Relaxed structures from a DFT study of In on Ga's site at the coherent twin boundary on (111) in GaSb (F-43m)

They can include metastable forms and reference structures, such as a clean host or a free molecule. Learned potentials proposed many of the starting structures, and made any amorphous part.

A guest at one site (Ga119InSb120), relaxed in r2SCAN:
240
Lattice="13.009 -7.5107 0 0 15.0215 0 0 0 35.4334" pbc="T T T"
Sb 6.502 -3.754 2.636
Sb 10.826 -3.746 2.614
Sb 0 0 2.638
Sb 4.337 0 2.639
Sb 8.671 0.002 2.636
Sb 2.168 3.756 2.639
Sb 6.52 3.764 2.614
Sb 10.844 3.756 2.636
Sb -0.001 7.508 2.636
Sb 4.337 7.508 2.636
Sb 8.675 7.513 2.636
Sb 2.168 11.248 2.614
Ga 8.67 -5.005 3.519
Ga 12.989 -4.995 3.493
Ga 6.506 -1.252 3.524
Ga 10.838 -1.25 3.519
Ga 4.357 2.516 3.492
Ga 8.677 2.506 3.519
Ga 2.169 6.26 3.523
Ga 6.509 6.261 3.519
Ga 10.842 6.259 3.524
Ga 0.001 10.011 3.519
Ga 4.337 10.011 3.519
Ga 2.169 13.747 3.492
Sb 12.902 -4.945 6.134
Sb 4.443 2.566 6.133
Sb 2.168 13.646 6.133
Sb 6.499 -1.249 6.178
Sb 10.822 -1.237 6.174
Sb 8.695 2.512 6.174
Sb 13.005 2.48 6.174
Sb 2.168 6.253 6.178
Sb 6.523 6.274 6.174
Sb 10.846 6.262 6.178
Sb 4.34 9.991 6.174
Sb 8.65 10.023 6.174
Ga 8.667 -2.5 7.067
Ga 12.987 -2.474 7.066
In 2.168 1.252 7.074
Ga 6.542 1.258 7.066
Ga 10.841 1.252 7.069
Ga 4.36 5.037 7.066
Ga 8.68 5.012 7.067
Ga 12.996 4.973 7.067
Ga 2.168 8.756 7.067
Ga 6.505 8.763 7.069
Ga 10.804 8.768 7.066
Ga 4.351 12.484 7.066
Sb 10.84 -6.257 9.74
Sb 8.672 -2.504 9.74
Sb 13.007 -2.505 9.74
Sb 6.504 1.253 9.74
Sb 10.84 1.252 9.741
Sb 4.337 5.006 9.74
Sb 8.672 5.007 9.74
Sb 2.167 8.762 9.74
Sb 6.504 8.762 9.741
Sb 0 12.517 9.741
Sb 4.334 12.517 9.74
Sb 2.167 1.252 9.877
Ga 8.671 -5.008 10.63
Ga 6.503 -1.252 10.628
Ga 10.839 -1.253 10.63
Ga 8.671 2.503 10.63
Ga 13.008 2.503 10.63
Ga 2.167 6.259 10.628
Ga 6.503 6.258 10.63
Ga 10.839 6.259 10.628
Ga 4.335 10.014 10.63
Ga 12.989 -4.997 10.663
Ga 4.353 2.514 10.663
Ga 2.167 13.748 10.663
Sb 8.671 -5.005 13.283
Sb 12.996 -4.999 13.308
Sb 6.504 -1.251 13.281
Sb 10.839 -1.251 13.283
Sb 4.349 2.511 13.308
Sb 8.674 2.505 13.283
Sb 2.168 6.259 13.281
Sb 6.506 6.259 13.283
Sb 10.841 6.259 13.281
Sb 0.001 10.013 13.283
Sb 4.335 10.013 13.283
Sb 2.168 13.755 13.308
Ga 6.502 -3.755 14.165
Ga 10.829 -3.749 14.182
Ga 4.337 -0.001 14.171
Ga 8.671 0.001 14.165
Ga 13.008 -0.002 14.166
Ga 2.167 3.757 14.171
Ga 6.514 3.761 14.182
Ga 10.842 3.755 14.165
Ga 4.336 7.509 14.165
Ga 8.673 7.512 14.166
Ga 13.007 7.51 14.171
Ga 2.167 11.254 14.182
Sb 6.504 -3.755 16.821
Sb 10.835 -3.752 16.833
Sb -0.001 -0.001 16.825
Sb 4.338 -0.001 16.825
Sb 8.672 0 16.821
Sb 2.168 3.757 16.825
Sb 6.51 3.758 16.832
Sb 10.842 3.756 16.821
Sb 0 7.51 16.821
Sb 4.336 7.51 16.821
Sb 8.673 7.511 16.821
Sb 2.168 11.26 16.832
Ga 10.839 -6.259 17.708
Ga 8.667 -2.501 17.711
Ga 2.168 1.251 17.706
Ga 6.505 1.252 17.708
Ga 10.84 1.251 17.704
Ga -0.001 5.008 17.708
Ga 4.337 5.008 17.708
Ga 8.677 5.01 17.711
Ga 2.168 8.757 17.711
Ga 6.504 8.762 17.704
Ga -0.001 12.516 17.708
Ga 4.336 12.517 17.708
Sb 10.841 -6.259 20.362
Sb 4.337 -2.504 20.361
Sb 8.67 -2.502 20.363
Sb 2.168 1.252 20.36
Sb 6.505 1.251 20.361
Sb 10.841 1.252 20.359
Sb 0 5.008 20.361
Sb 4.337 5.008 20.361
Sb 8.675 5.008 20.363
Sb 2.168 8.76 20.363
Sb 6.505 8.762 20.359
Sb 0 12.517 20.361
Ga 8.672 -5.007 21.243
Ga 2.168 -1.253 21.243
Ga 6.503 -1.252 21.247
Ga 10.84 -1.252 21.243
Ga -0.001 2.503 21.243
Ga 4.336 2.503 21.243
Ga 8.673 2.503 21.243
Ga 2.168 6.257 21.247
Ga 6.505 6.259 21.243
Ga 10.842 6.259 21.247
Ga 0 10.013 21.243
Ga 4.336 10.013 21.243
Sb 8.673 -5.007 23.896
Sb 2.169 -1.252 23.895
Sb 6.504 -1.252 23.898
Sb 10.841 -1.252 23.896
Sb 0 2.504 23.895
Sb 4.337 2.504 23.895
Sb 8.673 2.503 23.896
Sb 2.169 6.258 23.898
Sb 6.505 6.259 23.896
Sb 10.842 6.259 23.898
Sb 0 10.014 23.896
Sb 4.337 10.014 23.896
Ga 6.504 -3.756 24.784
Ga 10.841 -3.756 24.783
Ga 0.001 0 24.783
Ga 4.335 0 24.783
Ga 8.673 0 24.783
Ga 2.168 3.754 24.783
Ga 6.504 3.755 24.783
Ga 10.841 3.754 24.784
Ga 0 7.51 24.784
Ga 4.337 7.51 24.783
Ga 8.672 7.511 24.784
Ga 2.168 11.265 24.783
Sb 6.506 -3.756 27.454
Sb 10.842 -3.755 27.455
Sb 0.002 0.001 27.454
Sb 4.337 0.001 27.454
Sb 8.674 0 27.454
Sb 2.169 3.754 27.454
Sb 6.506 3.755 27.455
Sb 10.842 3.755 27.454
Sb 0.001 7.511 27.454
Sb 4.338 7.511 27.454
Sb 8.674 7.511 27.454
Sb 2.169 11.266 27.455
Ga 8.675 -5.007 28.342
Ga 2.17 -1.251 28.342
Ga 6.505 -1.251 28.338
Ga 10.843 -1.251 28.342
Ga 0.002 2.504 28.342
Ga 4.338 2.504 28.342
Ga 8.675 2.504 28.342
Ga 2.17 6.258 28.338
Ga 6.506 6.26 28.342
Ga 10.844 6.26 28.338
Ga 0.002 10.015 28.342
Ga 4.338 10.015 28.342
Sb 8.673 -5.007 30.993
Sb 2.169 -1.252 30.993
Sb 6.503 -1.251 30.988
Sb 10.841 -1.252 30.993
Sb 0.001 2.503 30.993
Sb 4.337 2.503 30.993
Sb 8.674 2.503 30.993
Sb 2.169 6.256 30.988
Sb 6.505 6.259 30.993
Sb 10.844 6.26 30.988
Sb 0.001 10.014 30.993
Sb 4.337 10.014 30.993
Ga 10.842 -6.259 31.875
Ga 4.338 -2.503 31.875
Ga 8.67 -2.501 31.87
Ga 2.169 1.252 31.877
Ga 6.505 1.251 31.875
Ga 10.842 1.252 31.877
Ga 0.001 5.007 31.875
Ga 4.337 5.007 31.875
Ga 8.677 5.009 31.87
Ga 2.169 8.758 31.87
Ga 6.506 8.763 31.877
Ga 0.001 12.518 31.875
Sb 10.842 -6.258 34.528
Sb 4.336 -2.503 34.528
Sb 8.665 -2.499 34.522
Sb 2.169 1.252 34.532
Sb 6.504 1.252 34.528
Sb 10.841 1.252 34.531
Sb 0 5.006 34.528
Sb 4.337 5.006 34.528
Sb 8.681 5.012 34.522
Sb 2.169 8.754 34.522
Sb 6.505 8.762 34.531
Sb 0.002 12.518 34.528
Ga 6.503 -3.755 35.414
Ga 10.833 -3.75 35.398
Ga 0.001 0 35.417
Ga 4.337 0 35.417
Ga 8.672 0.002 35.414
Ga 2.169 3.756 35.417
Ga 6.515 3.761 35.398
Ga 10.844 3.756 35.414
Ga 0 7.509 35.414
Ga 4.338 7.509 35.414
Ga 8.675 7.513 35.414
Ga 2.169 11.256 35.398

A guest at one site (Ga119InSb120), relaxed in r2SCAN:
240
Lattice="13.009 -7.5107 0 0 15.0215 0 0 0 35.4334" pbc="T T T"
Sb 10.837 -3.753 2.63
Sb 0 0 2.635
Sb 4.336 0.002 2.64
Sb 8.672 0 2.635
Sb 13.004 0.002 2.63
Sb 2.169 3.755 2.639
Sb 6.503 3.755 2.639
Sb 10.844 3.758 2.631
Sb 4.336 7.511 2.635
Sb 8.676 7.513 2.63
Sb 2.168 11.262 2.631
Sb 6.503 11.262 2.631
Ga 8.673 -5.007 3.517
Ga 13.004 -5.004 3.511
Ga 6.505 -1.257 3.511
Ga 10.84 -1.251 3.52
Ga 4.337 2.504 3.537
Ga 8.678 2.507 3.511
Ga 2.163 6.263 3.511
Ga 6.51 6.263 3.511
Ga 10.842 6.26 3.52
Ga 0 10.015 3.517
Ga 4.337 10.013 3.52
Ga 2.168 13.764 3.511
Sb 8.672 -5.007 6.17
Sb 12.998 -5.003 6.161
Sb 6.506 -1.262 6.161
Sb 10.84 -1.252 6.174
Sb 4.336 2.504 6.193
Sb 8.683 2.508 6.161
Sb 2.159 6.266 6.161
Sb 6.513 6.266 6.161
Sb 10.841 6.259 6.174
Sb 0 10.014 6.17
Sb 4.336 10.014 6.174
Sb 2.166 13.759 6.161
Ga 2.148 1.241 7.035
Ga 6.525 1.241 7.035
Ga 4.337 5.031 7.034
Ga 10.838 -6.258 7.063
Ga 4.337 -2.503 7.061
Ga 8.675 -2.506 7.063
Ga 10.845 1.252 7.063
Ga 0.001 5.008 7.061
Ga 8.673 5.008 7.061
Ga 13.007 5.005 7.063
Ga 2.167 8.766 7.063
Ga 6.507 8.766 7.063
Sb 4.335 -2.499 9.735
Sb 8.689 -2.519 9.737
Sb 2.059 1.189 9.693
Sb 6.613 1.189 9.693
Sb 10.863 1.246 9.737
Sb 0.004 5.005 9.735
Sb 8.668 5.005 9.735
Sb 12.992 4.991 9.737
Sb 4.336 5.134 9.692
Sb 2.162 8.785 9.737
Sb 6.51 8.785 9.737
Sb 10.818 8.756 9.737
Ga 8.672 -5.007 10.633
Ga 12.972 -5.01 10.627
Ga 6.523 -1.282 10.627
Ga 10.845 -1.255 10.626
In 4.335 2.504 10.627
Ga 8.708 2.501 10.627
Ga 2.151 6.291 10.627
Ga 6.52 6.292 10.627
Ga 10.834 6.255 10.626
Ga -0.001 10.014 10.633
Ga 4.335 10.02 10.626
Ga 2.147 13.739 10.627
Sb 8.673 -5.007 13.284
Sb 2.168 -1.251 13.281
Sb 6.506 -1.251 13.281
Sb 10.843 -1.253 13.279
Sb 0 2.503 13.281
Sb 8.673 2.503 13.281
Sb 2.17 6.26 13.281
Sb 6.504 6.26 13.281
Sb 10.839 6.258 13.279
Sb 0 10.014 13.284
Sb 4.337 10.017 13.279
Sb 4.337 2.504 13.415
Ga 6.504 -3.755 14.167
Ga 10.842 -3.756 14.167
Ga 4.336 -0.022 14.198
Ga 8.675 -0.002 14.165
Ga 2.149 3.766 14.198
Ga 6.523 3.766 14.198
Ga 10.84 3.755 14.167
Ga 0.001 7.51 14.166
Ga 4.336 7.513 14.164
Ga 8.672 7.51 14.167
Ga 13.007 7.509 14.165
Ga 2.168 11.267 14.167
Sb 10.84 -3.754 16.822
Sb 0 0 16.82
Sb 4.337 -0.015 16.846
Sb 8.674 0 16.82
Sb 2.156 3.763 16.846
Sb 6.518 3.763 16.846
Sb 10.842 3.757 16.822
Sb -0.001 7.511 16.822
Sb 4.337 7.511 16.82
Sb 8.675 7.511 16.822
Sb 2.169 11.265 16.822
Sb 6.504 11.265 16.822
Ga 10.841 -6.258 17.706
Ga 8.671 -2.504 17.705
Ga 12.999 -2.498 17.722
Ga 2.166 1.25 17.709
Ga 6.506 1.25 17.709
Ga 10.84 1.253 17.705
Ga 4.336 5.009 17.709
Ga 8.683 5.013 17.722
Ga 2.167 8.761 17.705
Ga 6.505 8.761 17.705
Ga 0.001 12.517 17.706
Ga 4.336 12.506 17.722
Sb 10.842 -6.259 20.361
Sb 8.672 -2.504 20.361
Sb 13.004 -2.501 20.372
Sb 2.167 1.251 20.364
Sb 6.506 1.251 20.364
Sb 10.841 1.252 20.361
Sb 4.337 5.008 20.363
Sb 8.678 5.01 20.372
Sb 2.168 8.762 20.361
Sb 6.505 8.762 20.361
Sb 0.001 12.518 20.361
Sb 4.337 12.512 20.372
Ga 8.672 -5.008 21.244
Ga 13.008 -5.008 21.247
Ga 6.505 -1.253 21.247
Ga 10.836 -1.25 21.25
Ga 4.336 2.503 21.243
Ga 8.674 2.503 21.247
Ga 2.167 6.259 21.247
Ga 6.505 6.259 21.247
Ga 10.845 6.261 21.25
Ga 0 10.014 21.244
Ga 4.336 10.008 21.25
Ga 2.167 13.768 21.247
Sb 8.673 -5.007 23.896
Sb 2.168 -1.252 23.899
Sb 6.505 -1.252 23.899
Sb 10.839 -1.251 23.901
Sb 0 2.503 23.899
Sb 4.337 2.503 23.896
Sb 8.673 2.503 23.899
Sb 2.168 6.259 23.899
Sb 6.505 6.259 23.899
Sb 10.843 6.26 23.901
Sb 0 10.014 23.896
Sb 4.337 10.011 23.901
Ga 6.504 -3.757 24.785
Ga 10.84 -3.756 24.785
Ga 0.001 0 24.789
Ga 4.336 -0.001 24.785
Ga 8.671 0 24.789
Ga 2.168 3.755 24.785
Ga 6.504 3.755 24.785
Ga 10.841 3.755 24.785
Ga -0.001 7.51 24.785
Ga 4.336 7.509 24.789
Ga 8.673 7.51 24.785
Ga 2.168 11.265 24.785
Sb 6.505 -3.755 27.457
Sb 10.842 -3.756 27.457
Sb 0.001 0 27.459
Sb 4.337 0 27.456
Sb 8.673 0 27.459
Sb 2.169 3.755 27.456
Sb 6.505 3.755 27.456
Sb 10.842 3.755 27.457
Sb 0.001 7.511 27.457
Sb 4.337 7.51 27.459
Sb 8.673 7.511 27.457
Sb 2.169 11.266 27.457
Ga 8.674 -5.007 28.344
Ga 2.17 -1.251 28.344
Ga 6.505 -1.251 28.344
Ga 10.843 -1.252 28.344
Ga 0.002 2.505 28.344
Ga 4.338 2.504 28.344
Ga 8.674 2.505 28.344
Ga 2.169 6.259 28.344
Ga 6.506 6.259 28.344
Ga 10.842 6.259 28.344
Ga 0.001 10.015 28.344
Ga 4.338 10.015 28.344
Sb 8.672 -5.008 30.994
Sb 2.169 -1.252 30.994
Sb 6.504 -1.252 30.994
Sb 10.841 -1.253 30.995
Sb 0 2.503 30.994
Sb 4.336 2.503 30.995
Sb 8.672 2.503 30.994
Sb 2.168 6.258 30.994
Sb 6.504 6.258 30.994
Sb 10.84 6.258 30.995
Sb 0 10.014 30.994
Sb 4.336 10.015 30.995
Ga 10.842 -6.259 31.875
Ga 4.337 -2.503 31.878
Ga 8.673 -2.503 31.875
Ga 2.169 1.252 31.878
Ga 6.505 1.252 31.878
Ga 10.841 1.252 31.875
Ga 0.001 5.007 31.878
Ga 4.337 5.007 31.878
Ga 8.672 5.007 31.878
Ga 2.169 8.762 31.875
Ga 6.505 8.762 31.875
Ga 0.001 12.518 31.875
Sb 10.842 -6.258 34.529
Sb 4.336 -2.503 34.532
Sb 8.671 -2.503 34.529
Sb 2.168 1.252 34.532
Sb 6.504 1.252 34.532
Sb 10.839 1.252 34.529
Sb 0.001 5.006 34.532
Sb 4.336 5.007 34.532
Sb 8.671 5.006 34.532
Sb 2.168 8.761 34.529
Sb 6.504 8.761 34.529
Sb 0.001 12.518 34.529
Ga 10.839 -3.754 35.411
Ga 0 0 35.414
Ga 4.336 0.001 35.418
Ga 8.673 0 35.414
Ga 13.007 0.001 35.411
Ga 2.17 3.755 35.418
Ga 6.503 3.755 35.418
Ga 10.843 3.757 35.411
Ga 4.337 7.511 35.414
Ga 8.675 7.512 35.411
Ga 2.169 11.264 35.411
Ga 6.504 11.264 35.411

A guest at one site (Ga119InSb120), relaxed in r2SCAN:
240
Lattice="13.009 -7.5107 0 0 15.0215 0 0 0 35.4334" pbc="T T T"
Sb 10.819 -3.747 2.637
Sb 4.336 -0.124 2.594
Sb 0.004 0.003 2.639
Sb 8.669 0.003 2.639
Sb 12.992 0.015 2.637
Sb 2.06 3.818 2.593
Sb 6.613 3.818 2.593
Sb 10.863 3.764 2.637
Sb 4.337 7.507 2.639
Sb 8.691 7.526 2.637
Sb 2.164 11.244 2.637
Sb 6.509 11.244 2.637
Ga 8.673 -5.007 3.526
Ga 12.974 -5.004 3.524
Ga 6.52 -1.283 3.524
Ga 10.836 -1.248 3.526
In 4.337 2.505 3.522
Ga 8.71 2.507 3.524
Ga 2.149 6.289 3.524
Ga 6.526 6.29 3.524
Ga 10.847 6.263 3.526
Ga 0.001 10.015 3.526
Ga 4.337 10.009 3.526
Ga 2.153 13.737 3.524
Sb 8.673 -5.007 6.179
Sb 2.17 -1.252 6.18
Sb 6.502 -1.252 6.18
Sb 10.839 -1.251 6.18
Sb 0.001 2.505 6.18
Sb 8.672 2.505 6.18
Sb 2.167 6.257 6.18
Sb 6.506 6.257 6.18
Sb 10.843 6.26 6.18
Sb 0 10.014 6.179
Sb 4.336 10.012 6.18
Sb 4.337 2.503 6.309
Ga 10.842 -6.257 7.069
Ga 8.671 -2.504 7.069
Ga 13.008 -2.502 7.071
Ga 2.152 1.242 7.102
Ga 6.523 1.242 7.102
Ga 10.841 1.254 7.069
Ga 4.337 5.027 7.102
Ga 8.675 5.008 7.071
Ga 2.168 8.761 7.069
Ga 6.506 8.761 7.069
Ga 0.003 12.518 7.069
Ga 4.337 12.516 7.071
Sb 4.335 -2.503 9.745
Sb 8.673 -2.505 9.742
Sb 10.841 1.251 9.742
Sb 0 5.006 9.744
Sb 8.671 5.006 9.745
Sb 13.007 5.005 9.742
Sb 2.167 8.763 9.742
Sb 6.504 8.763 9.742
Sb 10.839 8.761 9.742
Sb 2.156 1.244 9.767
Sb 6.515 1.244 9.767
Sb 4.335 5.02 9.767
Ga 13 -5.006 10.641
Ga 6.505 -1.261 10.641
Ga 10.84 -1.253 10.63
Ga 4.335 2.502 10.629
Ga 8.679 2.504 10.641
Ga 13.008 2.502 10.63
Ga 2.161 6.263 10.641
Ga 6.508 6.263 10.641
Ga 10.839 6.258 10.63
Ga 4.335 10.013 10.63
Ga 8.671 10.013 10.63
Ga 2.164 13.761 10.641
Sb 8.672 -5.008 13.282
Sb 13.005 -5.006 13.29
Sb 6.504 -1.256 13.29
Sb 10.84 -1.252 13.282
Sb 4.336 2.503 13.282
Sb 8.676 2.505 13.29
Sb 2.165 6.26 13.29
Sb 6.508 6.26 13.29
Sb 10.841 6.259 13.283
Sb 0 10.014 13.282
Sb 4.336 10.013 13.283
Sb 2.168 13.765 13.29
Ga 10.837 -3.754 14.169
Ga 4.336 -0.001 14.167
Ga 8.672 -0.001 14.167
Ga 13.005 0.001 14.169
Ga 2.168 3.754 14.167
Ga 6.504 3.754 14.167
Ga 10.843 3.756 14.169
Ga 4.336 7.51 14.167
Ga 8.675 7.512 14.169
Ga 2.168 11.262 14.169
Ga 6.504 11.262 14.169
Ga -0.001 15.021 14.167
Sb 10.839 -3.755 16.822
Sb 0 0 16.821
Sb 4.336 0 16.821
Sb 8.673 0 16.821
Sb 13.007 0.001 16.822
Sb 2.168 3.755 16.821
Sb 6.504 3.755 16.821
Sb 10.842 3.756 16.823
Sb 4.336 7.51 16.821
Sb 8.674 7.511 16.822
Sb 2.168 11.264 16.823
Sb 6.504 11.264 16.823
Ga 10.841 -6.259 17.706
Ga 8.671 -2.504 17.706
Ga 2.167 1.251 17.704
Ga 6.504 1.251 17.704
Ga 10.839 1.252 17.706
Ga -0.001 5.007 17.703
Ga 4.336 5.007 17.704
Ga 8.672 5.007 17.703
Ga 2.167 8.761 17.706
Ga 6.504 8.761 17.706
Ga 0 12.518 17.706
Ga 4.336 12.517 17.703
Sb 10.841 -6.259 20.359
Sb 4.336 -2.504 20.357
Sb 8.672 -2.504 20.359
Sb 2.168 1.252 20.358
Sb 6.504 1.252 20.358
Sb 10.84 1.252 20.359
Sb 0 5.007 20.357
Sb 4.336 5.007 20.358
Sb 8.673 5.007 20.357
Sb 2.168 8.762 20.359
Sb 6.505 8.762 20.359
Sb 0 12.518 20.359
Ga 8.672 -5.008 21.241
Ga 2.168 -1.252 21.241
Ga 6.503 -1.252 21.241
Ga 10.84 -1.252 21.241
Ga 0 2.504 21.241
Ga 4.336 2.503 21.241
Ga 8.672 2.504 21.241
Ga 2.167 6.258 21.241
Ga 6.504 6.258 21.241
Ga 10.84 6.258 21.241
Ga -0.001 10.014 21.241
Ga 4.336 10.014 21.241
Sb 8.673 -5.007 23.893
Sb 2.17 -1.252 23.893
Sb 6.504 -1.252 23.893
Sb 10.841 -1.252 23.893
Sb 0.001 2.505 23.893
Sb 4.337 2.504 23.893
Sb 8.673 2.505 23.893
Sb 2.168 6.258 23.893
Sb 6.506 6.258 23.893
Sb 10.841 6.259 23.893
Sb 0 10.014 23.893
Sb 4.337 10.014 23.893
Ga 6.504 -3.756 24.781
Ga 10.84 -3.756 24.781
Ga 0.001 0 24.777
Ga 4.336 0 24.782
Ga 8.671 0 24.777
Ga 2.168 3.755 24.781
Ga 6.504 3.755 24.781
Ga 10.841 3.755 24.781
Ga 0 7.511 24.781
Ga 4.336 7.509 24.777
Ga 8.672 7.511 24.781
Ga 2.168 11.266 24.781
Sb 0.004 0.002 27.447
Sb 8.672 0.002 27.447
Sb 4.338 7.509 27.447
Sb 6.506 -3.755 27.452
Sb 10.842 -3.755 27.452
Sb 4.338 0.001 27.453
Sb 2.17 3.756 27.453
Sb 6.505 3.756 27.453
Sb 10.842 3.756 27.452
Sb 0.001 7.512 27.452
Sb 8.674 7.512 27.452
Sb 2.169 11.267 27.452
Ga 8.675 -5.006 28.34
Ga 2.17 -1.25 28.339
Ga 6.507 -1.25 28.339
Ga 10.839 -1.249 28.333
Ga 0.002 2.504 28.338
Ga 4.338 2.505 28.342
Ga 8.674 2.504 28.339
Ga 2.171 6.26 28.338
Ga 6.506 6.26 28.338
Ga 10.846 6.262 28.333
Ga 0.002 10.015 28.34
Ga 4.338 10.011 28.334
Sb 8.673 -5.007 30.992
Sb 2.17 -1.251 30.989
Sb 6.504 -1.251 30.989
Sb 10.833 -1.247 30.983
Sb 0.001 2.505 30.989
Sb 4.337 2.504 30.994
Sb 8.673 2.505 30.989
Sb 2.168 6.259 30.989
Sb 6.506 6.259 30.989
Sb 10.849 6.264 30.982
Sb 0.001 10.015 30.992
Sb 4.337 10.006 30.983
Ga 10.844 -6.256 31.874
Ga 8.672 -2.502 31.874
Ga 13.001 -2.497 31.858
Ga 2.169 1.252 31.877
Ga 6.506 1.252 31.877
Ga 10.84 1.254 31.874
Ga 4.338 5.008 31.877
Ga 8.683 5.013 31.858
Ga 2.168 8.761 31.874
Ga 6.506 8.761 31.874
Ga 0.003 12.519 31.874
Ga 4.337 12.508 31.858
Sb 10.843 -6.256 34.529
Sb 8.67 -2.503 34.529
Sb 12.993 -2.494 34.507
Sb 2.168 1.252 34.532
Sb 6.506 1.252 34.532
Sb 10.839 1.255 34.529
Sb 4.337 5.009 34.532
Sb 8.689 5.017 34.507
Sb 2.168 8.76 34.529
Sb 6.506 8.76 34.529
Sb 0.004 12.519 34.529
Sb 4.337 12.5 34.507
Ga 10.839 -3.753 35.413
Ga 0.001 0.001 35.416
Ga 4.337 -0.024 35.386
Ga 8.674 0.001 35.417
Ga 13.007 0.002 35.413
Ga 2.148 3.768 35.385
Ga 6.527 3.768 35.385
Ga 10.845 3.758 35.413
Ga 4.338 7.512 35.417
Ga 8.677 7.513 35.413
Ga 2.169 11.263 35.414
Ga 6.505 11.263 35.414
